Relaxed surfaces of OCaLi2 (P3m1)

Miller indices refer to the conventional cell with roughly a = 3.3 Å, c = 28.4 Å. A slab's termination, or an adsorbate's site, needn't be the most stable one. Unless it was free, the lattice is the bulk crystal's, which may come from another functional.

A (0001) slab (4 Ca, 8 Li and 4 O atoms), relaxed in r2SCAN with the first 10 atoms held:
16
Lattice="3.3462 0 0 -1.6731 2.8979 0 0 0 43.0748" pbc="T T F"
Ca 0 0 12.419
O 0 1.932 13.933
Ca 1.673 0.966 15.213
O 0 0 16.729
Ca 0 1.932 18.034
Li 1.673 0.966 20.974
Li 0 0 23.481
Li 0 1.932 25.919
Li 1.673 0.966 28.356
Li 0 0 30.788
Li 1.673 0.966 7.53
O 0 0 8.315
Ca 0 1.932 9.628
O 1.673 0.966 11.111
Li 0 1.932 33.227
Li 0 0 35.583
